Relaxed surfaces of GeTa4Te4 (Pbam)

Miller indices refer to the conventional cell with roughly a = 10.6 Å, b = 18.3 Å, c = 4.9 Å. A slab's termination, or an adsorbate's site, needn't be the most stable one. Unless it was free, the lattice is the bulk crystal's, which may come from another functional.

A (120) slab (8 Ge, 32 Ta and 32 Te atoms), relaxed in r2SCAN+rVV10 with the first 48 atoms held:
72
Lattice="4.8321 0 0 0 28.2586 0 0 0 32.9807" pbc="T T F"
Ta 0 26.51 11.802
Te 2.416 28.125 12.167
Ta 2.416 22.244 12.546
Ta 0 13.303 12.6
Ta 2.416 15.077 12.664
Te 0 10.499 13.169
Ta 2.416 25.492 13.266
Te 2.416 17.816 13.405
Te 0 20.881 13.454
Ta 0 23.719 13.577
Ta 2.416 11.999 13.817
Ta 0 16.308 13.977
Te 2.416 4.884 14.442
Te 0 26.348 14.659
Ge 1.208 14.126 14.796
Ge 3.624 14.126 14.796
Te 0 1.905 14.934
Te 2.416 23.368 15.151
Ta 0 11.944 15.616
Ta 2.416 16.253 15.776
Ta 0 4.534 16.016
Te 0 7.371 16.139
Te 2.416 10.437 16.188
Ta 2.416 2.76 16.327
Te 0 17.754 16.424
Ta 2.416 13.176 16.929
Ta 2.416 6.008 17.047
Ta 0 14.949 16.993
Te 2.416 0.128 17.426
Ta 0 1.742 17.791
Te 2.416 20.784 18.047
Te 0 23.855 18.178
Ge 1.208 4.034 18.293
Ge 3.624 4.034 18.293
Te 0 12.471 18.407
Te 2.416 15.542 18.538
Ta 0 6.325 18.794
Te 2.416 7.939 19.16
Ta 2.416 2.059 19.538
Ta 0 21.376 19.592
Ta 2.416 23.15 19.656
Te 0 18.572 20.161
Ta 2.416 5.307 20.258
Te 0 0.696 20.446
Te 2.416 25.889 20.397
Ta 0 3.533 20.569
Ta 2.416 20.072 20.809
Ta 0 24.381 20.969
Te 2.416 25.078 7.43
Te 0 22.084 7.956
Ta 0 24.728 9.017
Te 0 27.573 9.162
Ta 2.416 22.959 9.332
Ta 2.416 26.201 10.047
Te 2.416 20.325 10.443
Ta 0 21.931 10.802
Te 2.416 12.722 11.062
Te 0 15.78 11.181
Ge 1.208 24.223 11.298
Ge 3.624 24.223 11.298
Te 0 6.174 21.64
Ge 1.208 22.195 21.79
Ge 3.624 22.195 21.79
Te 2.416 3.18 22.156
Ta 0 20.01 22.613
Ta 2.416 24.322 22.762
Te 2.416 18.482 23.175
Te 0 25.826 23.42
Ta 2.416 21.233 23.921
Ta 0 23.022 23.979
Te 0 20.555 25.405
Te 2.416 23.595 25.514

A (010) slab (4 Ge, 16 Ta and 16 Te atoms), relaxed in r2SCAN+rVV10:
36
Lattice="4.8321 0 0 0 10.6802 0 0 0 31.777" pbc="T T F"
Te 0 4.153 7.469
Te 2.416 7.188 7.75
Ta 2.416 4.637 9.026
Ta 0 6.424 9.188
Te 2.416 1.805 9.416
Te 0 9.131 10.08
Ta 0 3.264 10.175
Ta 2.416 7.58 10.571
Ge 1.208 5.341 11.256
Ge 3.624 5.341 11.256
Ta 2.416 3.102 11.946
Ta 0 7.413 12.354
Te 0 1.546 12.46
Te 2.416 8.879 13.112
Ta 0 4.256 13.322
Ta 2.416 6.046 13.483
Te 2.416 3.511 14.757
Te 0 6.504 15.057
Te 0 1.164 16.72
Te 2.416 8.851 17.02
Ta 2.416 0.705 18.294
Ta 0 9.596 18.455
Te 2.416 3.539 18.665
Te 0 6.886 19.317
Ta 0 2.073 19.423
Ta 2.416 8.442 19.831
Ge 1.208 0.001 20.521
Ge 3.624 0.001 20.521
Ta 2.416 2.24 21.206
Ta 0 8.605 21.602
Te 0 3.791 21.697
Te 2.416 7.145 22.361
Ta 0 1.084 22.589
Ta 2.416 9.977 22.751
Te 2.416 1.848 24.027
Te 0 9.493 24.308
